Relaxed surfaces of SrPd5 (P6/mmm)

Miller indices refer to the conventional cell with roughly a = 5.4 Å, c = 4.4 Å. A slab's termination, or an adsorbate's site, needn't be the most stable one. Unless it was free, the lattice is the bulk crystal's, which may come from another functional.

A (10-10) slab (15 Pd and 3 Sr atoms), relaxed in r2SCAN with the first 6 atoms held:
18
Lattice="4.3989 0 0 0 5.4055 0 0 0 27.8835" pbc="T T F"
Pd 2.199 0 12.381
Sr 0 2.703 12.381
Pd 0 0 13.942
Pd 2.199 1.351 14.722
Pd 2.199 4.054 14.722
Pd 0 2.703 15.502
Pd 2.199 2.703 7.676
Sr 0 0 7.87
Pd 0 2.703 9.245
Pd 2.199 1.351 10.019
Pd 2.199 4.055 10.019
Pd 0 0 10.874
Sr 0 0 17.04
Pd 2.199 2.703 17.058
Pd 0 2.703 18.781
Pd 2.199 1.33 19.35
Pd 2.199 4.075 19.35
Pd 0 0 19.945

A (11-21) slab (50 Pd and 10 Sr atoms), relaxed in r2SCAN:
60
Lattice="6.9692 0 0 -1.3604 13.8719 0 0 0 26.9141" pbc="T T F"
Pd 6.58 0.351 7.867
Sr 4.297 2.439 8.87
Pd 0.636 2.529 8.878
Pd 3.877 6.069 8.882
Pd -0.048 9.403 8.889
Sr 3.595 9.364 8.926
Pd 5.601 11.839 8.943
Pd 3.17 12.99 8.89
Pd 2.009 0.209 8.953
Pd 6.303 4.98 8.959
Pd 1.287 7.112 8.96
Pd 1.101 11.63 9.947
Pd 1.799 4.696 9.966
Pd 2.124 2.285 11.113
Pd 4.219 4.604 11.108
Pd 1.438 9.235 11.123
Pd 3.53 11.531 11.127
Pd -0.316 3.485 11.174
Sr -0.667 6.929 11.238
Pd 2.805 6.917 11.175
Pd -1.003 10.398 11.169
Pd 2.116 13.844 11.177
Sr 5.603 13.869 11.196
Pd 4.54 2.207 12.3
Pd 3.852 9.14 12.32
Pd 0.022 2.13 13.45
Pd 2.436 0.951 13.454
Sr 2.096 4.418 13.457
Pd 5.581 4.418 13.457
Pd 4.171 6.707 13.464
Pd 1.757 7.886 13.46
Pd -0.669 9.055 13.461
Sr 1.416 11.354 13.457
Pd 4.901 11.354 13.457
Pd 3.502 13.654 13.453
Pd -0.347 6.63 14.615
Pd -1.02 13.568 14.594
Pd 1.387 1.92 15.739
Sr 4.859 1.908 15.676
Pd 4.508 5.352 15.741
Sr 4.199 8.84 15.718
Pd 0.716 8.865 15.737
Pd 3.835 12.311 15.745
Pd -0.026 4.233 15.806
Pd 2.069 6.551 15.801
Pd -0.698 11.177 15.787
Pd 1.394 13.474 15.791
Pd 2.393 4.14 16.948
Pd 1.732 11.078 16.967
Pd 2.905 1.725 17.954
Pd 0.315 2.768 18.032
Pd 4.859 3.856 17.955
Pd 3.557 6.308 18.036
Sr -0.104 6.398 18.044
Pd 2.184 8.628 17.961
Pd -0.337 9.718 18.024
Pd 4.201 10.87 17.971
Sr -0.763 13.345 17.988
Pd 2.88 13.306 18.026
Pd 4.581 8.485 19.047

A (11-20) slab (25 Pd and 5 Sr atoms), relaxed in r2SCAN:
30
Lattice="4.3989 0 0 0 9.3627 0 0 0 28.9138" pbc="T T F"
Pd 2.199 2.336 7.817
Pd 0 1.446 9.027
Sr 0 4.571 9.086
Pd 0 7.871 9.223
Pd 2.199 9.338 9.18
Pd 2.199 6.977 10.333
Pd 2.199 2.354 10.443
Pd 2.199 4.701 11.726
Pd 0 6.259 11.682
Sr 0 0.039 11.782
Pd 0 3.168 11.813
Pd 2.199 2.362 13.115
Pd 2.199 7.032 13.084
Pd 2.199 0.01 14.457
Pd 0 1.602 14.457
Sr 0 4.741 14.457
Pd 0 7.818 14.457
Pd 2.199 2.362 15.799
Pd 2.199 7.032 15.83
Sr 0 0.039 17.132
Pd 0 3.168 17.101
Pd 2.199 4.701 17.188
Pd 0 6.259 17.232
Pd 2.199 2.354 18.471
Pd 2.199 6.977 18.581
Pd 0 7.871 19.691
Pd 2.199 9.338 19.734
Sr 0 4.571 19.827
Pd 0 1.446 19.886
Pd 2.199 2.336 21.097

A (20-21) slab (50 Pd and 10 Sr atoms), relaxed in r2SCAN:
60
Lattice="10.3257 0 0 -2.8298 10.4341 0 0 0 25.7317" pbc="T T F"
Sr 0.048 0.016 7.977
Pd 2.261 9.037 8.542
Pd 3.662 3.778 8.584
Pd 1.136 3.017 8.731
Pd -0.315 8.409 8.728
Pd 7 0.512 8.78
Pd 6.248 3.056 8.778
Pd 5.51 5.735 8.784
Pd 4.868 8.306 8.784
Pd 8.801 2.435 9.16
Pd 7.404 7.57 9.163
Sr 2.373 6.254 9.722
Sr 3.866 1.045 9.82
Pd 7.601 4.86 10.195
Pd 6.064 10.043 10.473
Pd 0.437 1.528 10.82
Pd -0.244 4.125 10.793
Pd -0.962 6.748 10.789
Pd -1.685 9.34 10.815
Pd 4.985 4.155 10.882
Pd 3.506 9.348 10.855
Pd 2.351 3.441 11.109
Pd 0.91 8.651 11.119
Sr 6.097 7.199 11.848
Sr 7.504 2.09 11.852
Pd 0.928 5.855 12.442
Pd 2.322 0.627 12.518
Pd 4.213 2.544 12.868
Pd 3.5 5.15 12.866
Pd 8.662 5.15 12.866
Pd 2.786 7.756 12.864
Pd 2.085 10.367 12.866
Pd 7.248 10.367 12.866
Pd 4.677 9.672 13.214
Pd 6.071 4.445 13.29
Sr 0.903 3.101 13.883
Sr -0.505 8.209 13.879
Pd 6.089 1.649 14.612
Pd 4.648 6.858 14.622
Pd 2.014 6.145 14.849
Pd 3.494 0.951 14.877
Pd 8.684 0.959 14.917
Pd 7.961 3.551 14.943
Pd 7.243 6.175 14.939
Pd 6.562 8.771 14.912
Pd 0.936 0.257 15.259
Pd -0.601 5.439 15.537
Sr 3.133 9.255 15.911
Sr 4.626 4.046 16.01
Pd -0.405 2.73 16.569
Pd -1.802 7.865 16.572
Pd 2.132 1.994 16.948
Pd 1.489 4.565 16.948
Pd 7.314 1.89 17.004
Pd 0.751 7.243 16.953
Pd 5.863 7.282 17.001
Pd -0.001 9.788 16.951
Pd 3.337 6.521 17.148
Pd 4.738 1.262 17.19
Sr 6.951 10.283 17.754

A (30-31) slab (70 Pd and 14 Sr atoms), relaxed in r2SCAN:
84
Lattice="5.4055 0 0 0 28.0048 0 0 0 25.6946" pbc="T T F"
Pd 2.703 25.864 7.846
Pd 1.322 6.893 8.508
Pd 4.083 6.893 8.508
Pd 1.383 20.927 8.511
Pd 4.022 20.927 8.511
Pd 2.703 4.599 8.639
Pd 0 18.625 8.628
Pd 2.703 23.241 8.639
Sr 0 27.794 8.592
Pd 0 9.198 8.694
Sr 2.703 14.04 8.65
Pd 2.703 2.024 9.14
Pd 0 16.034 9.091
Pd 2.703 8.933 9.521
Pd 0 22.929 9.557
Sr 0 4.274 9.9
Pd 1.339 11.171 9.876
Pd 4.067 11.171 9.876
Pd 0 13.443 9.942
Sr 2.703 18.329 9.898
Pd 2.703 27.473 9.938
Pd 1.359 25.142 10.03
Pd 4.047 25.142 10.03
Pd 2.703 6.326 10.721
Pd 0 20.344 10.726
Pd 2.703 3.641 11.315
Pd 1.349 15.304 11.314
Pd 4.056 15.304 11.314
Pd 0 17.658 11.29
Pd 1.351 1.284 11.36
Pd 4.054 1.284 11.36
Sr 0 8.282 11.428
Pd 2.703 12.923 11.42
Sr 2.703 22.294 11.426
Pd 0 26.939 11.522
Pd 2.703 10.256 12.039
Pd 0 24.267 12.136
Pd 0 3.125 12.739
Pd 2.703 17.129 12.715
Pd 1.351 5.436 12.847
Pd 4.054 5.436 12.847
Sr 0 12.403 12.812
Pd 1.351 19.439 12.847
Pd 4.054 19.439 12.847
Sr 2.703 26.474 12.883
Pd 2.703 7.748 12.956
Pd 0 21.748 12.98
Pd 2.703 14.61 13.559
Pd 0 0.616 13.655
Pd 2.703 11.938 14.172
Sr 2.703 2.59 14.267
Pd 1.352 9.588 14.334
Pd 4.054 9.588 14.334
Sr 0 16.583 14.269
Pd 0 25.954 14.274
Pd 0 7.232 14.38
Pd 2.703 21.219 14.405
Pd 1.354 23.574 14.381
Pd 4.052 23.574 14.381
Pd 0 4.546 14.974
Pd 2.703 18.533 14.969
Pd 1.344 13.735 15.664
Pd 4.061 13.735 15.664
Sr 2.703 6.599 15.794
Pd 0 11.404 15.757
Sr 0 20.548 15.796
Pd 2.703 25.435 15.753
Pd 1.364 27.706 15.819
Pd 4.042 27.706 15.819
Pd 2.703 15.948 16.137
Pd 0 1.939 16.174
Pd 0 8.848 16.554
Pd 2.703 22.843 16.603
Pd 2.703 1.675 17
Sr 0 24.837 17.044
Pd 0 6.273 17.056
Sr 2.703 11.083 17.102
Pd 0 15.636 17.055
Pd 2.703 20.252 17.066
Pd 1.38 3.98 17.187
Pd 4.025 3.98 17.187
Pd 1.319 17.95 17.184
Pd 4.086 17.95 17.184
Pd 0 13.013 17.849

A (0001) slab (20 Pd and 4 Sr atoms), relaxed in r2SCAN with the first 12 atoms held:
24
Lattice="5.4055 0 0 -2.7028 4.6813 0 0 0 30.7961" pbc="T T F"
Pd 2.703 0 12.099
Pd -1.351 2.341 12.099
Pd 1.351 2.341 12.099
Sr 0 0 14.298
Pd 2.703 1.56 14.298
Pd 0 3.121 14.298
Pd 2.703 0 16.498
Pd -1.351 2.341 16.498
Pd 1.351 2.341 16.498
Sr 0 0 18.697
Pd 2.703 1.56 18.697
Pd 0 3.121 18.697
Pd 2.703 0 7.745
Pd -1.351 2.341 7.745
Pd 1.351 2.341 7.745
Sr 0 0 9.768
Pd 2.703 1.56 9.931
Pd 0 3.121 9.931
Pd 2.703 0 20.894
Pd -1.351 2.341 20.894
Pd 1.351 2.341 20.894
Sr 0 0 22.801
Pd 2.703 1.56 23.125
Pd 0 3.121 23.125

A (21-30) slab (60 Pd and 12 Sr atoms), relaxed in r2SCAN:
72
Lattice="8.7978 0 0 0 14.3017 0 0 0 26.0163" pbc="T T F"
Pd 6.639 2.019 7.887
Sr 4.384 9.164 8.04
Pd 4.39 6.007 8.443
Pd 0.009 6.083 8.528
Pd 2.232 11.793 8.617
Pd 6.563 11.823 8.617
Pd 6.611 4.614 8.708
Pd 2.189 4.605 8.781
Pd 4.387 3.144 8.883
Pd 0.017 3.168 8.985
Sr 4.472 0.036 9.356
Pd 2.26 7.12 9.521
Pd 6.537 7.114 9.498
Sr 8.727 14.241 9.528
Pd 8.794 11.064 9.903
Pd 4.396 11.357 10.118
Pd 2.215 2.464 10.293
Pd 8.792 8.266 10.255
Pd 6.526 9.699 10.342
Pd 6.585 2.573 10.438
Pd 2.263 9.695 10.353
Pd 4.402 8.072 10.816
Pd 2.103 12.233 11.232
Pd 6.69 12.238 11.236
Sr 4.412 5.031 11.275
Sr 8.783 5.18 11.321
Pd 4.389 1.986 11.816
Pd 0.01 2.057 11.797
Pd 2.177 0.485 12.085
Pd 6.617 0.494 12.128
Pd 2.063 7.699 12.143
Pd 6.731 7.689 12.137
Pd 4.396 13.303 12.223
Pd 0.002 13.297 12.559
Sr 8.793 10.172 12.926
Pd 2.201 3.072 12.962
Pd 6.599 3.057 13.055
Sr 4.394 10.259 13.091
Pd 4.4 7.134 13.457
Pd 8.795 7.128 13.794
Pd 2.218 5.636 13.888
Pd 6.576 5.644 13.931
Pd 2.332 12.742 13.879
Pd 6.462 12.732 13.873
Pd 4.409 4.073 14.22
Pd 8.788 4.143 14.2
Sr 4.384 0.95 14.696
Sr 0.013 1.098 14.742
Pd 2.291 8.193 14.781
Pd 6.502 8.198 14.785
Pd 0.003 12.359 15.2
Pd 2.186 3.557 15.578
Pd 6.614 3.666 15.723
Pd 2.128 10.732 15.674
Pd 6.662 10.736 15.663
Pd 4.393 12.165 15.761
Pd 8.795 9.074 15.899
Pd 4.396 9.367 16.113
Sr 4.328 6.19 16.489
Pd 2.138 13.317 16.518
Pd 6.659 13.311 16.496
Sr 0.073 6.094 16.66
Pd 4.416 2.962 17.032
Pd 8.786 2.986 17.134
Pd 6.588 1.524 17.235
Pd 2.212 1.515 17.308
Pd 2.164 8.608 17.399
Pd 6.631 8.638 17.4
Pd 4.408 0.046 17.489
Pd 8.789 0.122 17.574
Sr 8.782 11.267 17.977
Pd 2.24 4.11 18.129

A (10-11) slab (50 Pd and 10 Sr atoms), relaxed in r2SCAN with the first 32 atoms held:
60
Lattice="6.9692 0 0 2.7765 9.965 0 0 0 31.4284" pbc="T T F"
Pd 2.777 4.1 11.974
Pd 7.649 9.083 11.974
Sr 2.777 1.168 13.043
Pd 6.261 1.168 13.043
Pd 5.213 3.659 13.043
Pd 4.165 6.151 13.043
Sr 7.649 6.151 13.043
Pd 3.117 8.642 13.043
Pd 7.649 3.218 14.111
Pd 5.553 8.201 14.111
Pd 3.117 4.244 14.646
Pd 7.99 9.226 14.646
Pd 0.68 0.286 15.18
Pd 5.553 5.269 15.18
Pd 2.068 2.336 16.249
Sr 5.553 2.336 16.249
Pd 7.99 4.828 16.249
Sr 3.457 7.319 16.249
Pd 6.941 7.319 16.249
Pd 5.893 9.81 16.249
Pd 3.457 4.387 17.317
Pd 8.33 9.369 17.317
Pd 1.02 0.429 17.851
Pd 5.893 5.412 17.851
Pd 3.457 1.454 18.386
Pd 8.33 6.437 18.386
Pd 5.893 1.013 19.454
Sr 1.36 3.505 19.454
Pd 4.845 3.505 19.454
Pd 3.797 5.996 19.454
Pd 2.749 8.487 19.454
Sr 6.233 8.487 19.454
Pd 1.992 0.843 7.911
Pd 4.528 1.893 8.293
Pd 2.429 6.903 8.311
Pd 6.992 2.749 8.806
Pd 4.76 8.055 8.824
Sr 4.929 5.013 9.719
Pd 8.309 4.972 9.808
Pd 7.263 7.439 9.832
Pd 3.489 0.006 9.91
Pd 2.452 2.519 9.882
Sr 9.664 9.923 9.882
Pd 4.892 2.104 10.895
Pd 2.776 6.981 10.911
Pd 7.31 3.085 11.447
Pd 5.2 8.042 11.452
Pd 6.217 5.551 20.526
Pd 1.308 0.555 20.574
Pd 3.778 1.59 20.984
Pd 8.698 6.592 21.094
Pd 4.235 7.658 21.529
Pd 6.226 2.584 21.685
Sr 3.942 4.685 22.494
Sr 8.887 9.497 22.535
Pd 1.735 2.225 22.63
Pd 7.629 4.655 22.581
Pd 6.592 7.177 22.614
Pd 5.599 9.654 22.637
Pd 4.279 1.811 23.526

A (21-31) slab (70 Pd and 14 Sr atoms), relaxed in r2SCAN:
84
Lattice="10.3257 0 0 -4.6661 13.1342 0 0 0 26.8909" pbc="T T F"
Pd -0.509 2.461 7.826
Pd 7.879 4.268 8.177
Pd 5.569 10.941 8.182
Pd 5.383 4.984 8.545
Pd 3.027 11.533 8.539
Sr 6.64 1.534 8.621
Pd 0.154 4.961 8.633
Sr 4.213 8.151 8.616
Pd -2.179 11.513 8.645
Pd 2.73 5.425 9.174
Pd 0.395 11.977 9.164
Pd 3.233 0.781 9.393
Pd 0.9 7.368 9.357
Pd 1.501 2.826 9.545
Pd -0.886 9.419 9.647
Sr 0.07 0.081 10.118
Pd 4.037 3.269 10.138
Sr -2.227 6.581 10.124
Pd 1.697 9.83 10.153
Pd 6.844 9.794 10.16
Pd -1.128 3.266 10.262
Pd 6.598 3.871 10.704
Pd 4.267 10.444 10.684
Pd 4.701 5.752 10.99
Pd 2.358 12.323 10.993
Pd 2.81 7.631 11.245
Pd 5.146 1.092 11.258
Pd 2.567 1.714 11.812
Pd 7.726 1.67 11.823
Sr 1.402 4.927 11.834
Pd 0.248 8.239 11.8
Pd 5.395 8.232 11.781
Sr -0.93 11.535 11.828
Pd -2.327 8.772 12.31
Pd -0.007 2.205 12.394
Pd 6.117 10.696 12.612
Pd 8.447 4.136 12.658
Pd 6.588 6.072 12.876
Pd 4.258 12.625 12.871
Pd 1.167 0.054 13.445
Pd 6.329 0.054 13.445
Sr 5.155 3.344 13.447
Pd -1.167 6.621 13.445
Pd 3.996 6.621 13.445
Sr 2.838 9.897 13.444
Pd 3.735 0.616 14.02
Pd 1.404 7.169 14.015
Pd -0.454 9.106 14.233
Pd 1.875 2.546 14.278
Pd -2.326 11.036 14.497
Pd -0.006 4.469 14.581
Sr 8.923 1.707 15.063
Pd 2.598 5.009 15.11
Pd 7.745 5.002 15.09
Sr 6.59 8.314 15.057
Pd 5.426 11.527 15.079
Pd 0.267 11.572 15.068
Pd 5.183 5.611 15.646
Pd 2.847 12.149 15.633
Pd 5.635 0.918 15.898
Pd 3.292 7.489 15.901
Pd 3.726 2.797 16.207
Pd 1.395 9.371 16.187
Pd -1.205 9.976 16.629
Pd 1.149 3.448 16.73
Pd 6.296 3.411 16.737
Sr 2.263 0.026 16.773
Sr -0.106 6.66 16.767
Pd 3.955 9.973 16.752
Pd 8.879 3.822 17.243
Pd 6.491 10.415 17.346
Pd 7.092 5.873 17.534
Pd 4.76 12.46 17.498
Pd 7.598 1.264 17.727
Pd 5.263 7.816 17.717
Pd -0.154 1.728 18.246
Sr 3.78 5.09 18.275
Pd -2.487 8.28 18.258
Pd 2.61 8.258 18.346
Sr 1.353 11.707 18.27
Pd 4.966 1.708 18.352
Pd 2.424 2.301 18.709
Pd 0.114 8.973 18.714
Pd -1.824 10.781 19.064
